Relaxed structures from a DFT study of cyclo[C(CHCH3)CHCHCHCH] adsorbed on Rh(111)

They can include metastable forms and reference structures, such as a clean host or a free molecule. Learned potentials proposed many of the starting structures, and made any amorphous part.

A slab (C7H8Rh64), relaxed in rev-vdW-DF2 with the first 32 atoms held:
79
Lattice="10.7803 0 0 -5.3901 9.336 0 0 0 22.5" pbc="T T F"
Rh 0 1.556 6
Rh 2.695 1.556 6
Rh 5.39 1.556 6
Rh 8.085 1.556 6
Rh -1.347 3.89 6
Rh 1.347 3.89 6
Rh 4.043 3.89 6
Rh 6.738 3.89 6
Rh -2.695 6.224 6
Rh 0 6.224 6
Rh 2.695 6.224 6
Rh 5.39 6.224 6
Rh -4.043 8.558 6
Rh -1.348 8.558 6
Rh 1.348 8.558 6
Rh 4.043 8.558 6
Rh 1.347 0.778 8.2
Rh 4.043 0.778 8.2
Rh 6.738 0.778 8.2
Rh 9.433 0.778 8.2
Rh 0 3.112 8.2
Rh 2.695 3.112 8.2
Rh 5.39 3.112 8.2
Rh 8.085 3.112 8.2
Rh -1.347 5.446 8.2
Rh 1.347 5.446 8.2
Rh 4.043 5.446 8.2
Rh 6.738 5.446 8.2
Rh -2.695 7.78 8.2
Rh 0 7.78 8.2
Rh 2.695 7.78 8.2
Rh 5.39 7.78 8.2
Rh 0.007 0.009 10.384
Rh 2.686 0.005 10.373
Rh 8.08 0.003 10.365
Rh -1.326 2.322 10.388
Rh 1.342 2.32 10.388
Rh 4.024 2.325 10.376
Rh 6.732 2.329 10.366
Rh -2.693 4.676 10.365
Rh -0.004 4.672 10.364
Rh 2.686 4.664 10.361
Rh 5.386 4.67 10.359
Rh -4.044 7.021 10.373
Rh -1.355 7.028 10.386
Rh 1.337 7.008 10.361
Rh 4.042 7.011 10.359
Rh -0.026 9.331 10.387
Rh 5.421 1.578 12.515
Rh 8.079 1.557 12.531
Rh -1.357 3.897 12.526
Rh 1.338 3.932 12.521
Rh 4.049 3.915 12.521
Rh 6.735 3.893 12.529
Rh -2.699 6.19 12.514
Rh 0.002 6.233 12.529
Rh 2.692 6.229 12.53
Rh 5.373 6.212 12.52
Rh 1.344 8.553 12.532
Rh 4.002 8.552 12.522
Rh 2.719 1.601 12.573
Rh -4.072 8.523 12.56
Rh -0.016 1.574 12.677
Rh -1.36 8.567 12.727
C -3.733 8.601 14.632
C 3.839 0.162 14.736
C 1.536 0.727 14.657
C 2.885 1.289 14.659
C -2.296 8.274 14.725
C 0.289 1.454 14.794
H 10.239 0.809 15.117
H 3.113 2.25 15.126
H 1.059 3.484 15.051
H -1.939 7.331 15.142
H -4.487 7.971 15.112
H 4.837 0.274 15.162
H -0.672 3.293 15.403
C 0.307 2.799 15.485
H 0.544 2.682 16.56

A slab (C7H8Rh64), relaxed in rev-vdW-DF2 with the first 32 atoms held:
79
Lattice="10.7803 0 0 -5.3901 9.336 0 0 0 22.5" pbc="T T F"
Rh 0 1.556 6
Rh 2.695 1.556 6
Rh 5.39 1.556 6
Rh 8.085 1.556 6
Rh -1.347 3.89 6
Rh 1.347 3.89 6
Rh 4.043 3.89 6
Rh 6.738 3.89 6
Rh -2.695 6.224 6
Rh 0 6.224 6
Rh 2.695 6.224 6
Rh 5.39 6.224 6
Rh -4.043 8.558 6
Rh -1.348 8.558 6
Rh 1.348 8.558 6
Rh 4.043 8.558 6
Rh 1.347 0.778 8.2
Rh 4.043 0.778 8.2
Rh 6.738 0.778 8.2
Rh 9.433 0.778 8.2
Rh 0 3.112 8.2
Rh 2.695 3.112 8.2
Rh 5.39 3.112 8.2
Rh 8.085 3.112 8.2
Rh -1.347 5.446 8.2
Rh 1.347 5.446 8.2
Rh 4.043 5.446 8.2
Rh 6.738 5.446 8.2
Rh -2.695 7.78 8.2
Rh 0 7.78 8.2
Rh 2.695 7.78 8.2
Rh 5.39 7.78 8.2
Rh 2.691 0.022 10.366
Rh 5.387 0.006 10.361
Rh 8.08 0.001 10.355
Rh 10.773 0.006 10.358
Rh -1.35 2.343 10.356
Rh 6.728 2.344 10.355
Rh 1.348 2.35 10.369
Rh 4.033 2.354 10.372
Rh 0.02 4.665 10.383
Rh 2.69 4.672 10.404
Rh 5.361 4.665 10.386
Rh 8.08 4.675 10.36
Rh -1.342 7 10.358
Rh 1.357 6.993 10.385
Rh 4.022 6.992 10.386
Rh 6.722 7.001 10.358
Rh 2.688 1.533 12.515
Rh -0.029 1.557 12.512
Rh 5.406 1.554 12.517
Rh 8.078 1.57 12.522
Rh -1.379 3.896 12.525
Rh 6.751 3.893 12.527
Rh -2.705 6.236 12.526
Rh -0.05 6.249 12.517
Rh 5.418 6.244 12.513
Rh -4.046 8.564 12.52
Rh -1.361 8.565 12.523
Rh 1.321 8.597 12.519
Rh 4.048 8.592 12.514
Rh 1.305 3.888 12.671
Rh 4.075 3.886 12.692
Rh 2.684 6.312 12.732
C 1.951 3.157 14.674
C 3.426 3.174 14.688
C 1.484 4.517 14.699
C 3.865 4.542 14.727
C 2.666 5.407 14.712
C 2.621 6.819 14.866
H 1.376 2.304 15.033
H 4.014 2.331 15.053
H 0.525 4.833 15.115
H 4.82 4.864 15.144
H 1.626 7.235 15.071
H 3.741 8.657 15.106
H 4.742 7.189 15.216
C 3.755 7.61 15.458
H 3.651 7.641 16.559
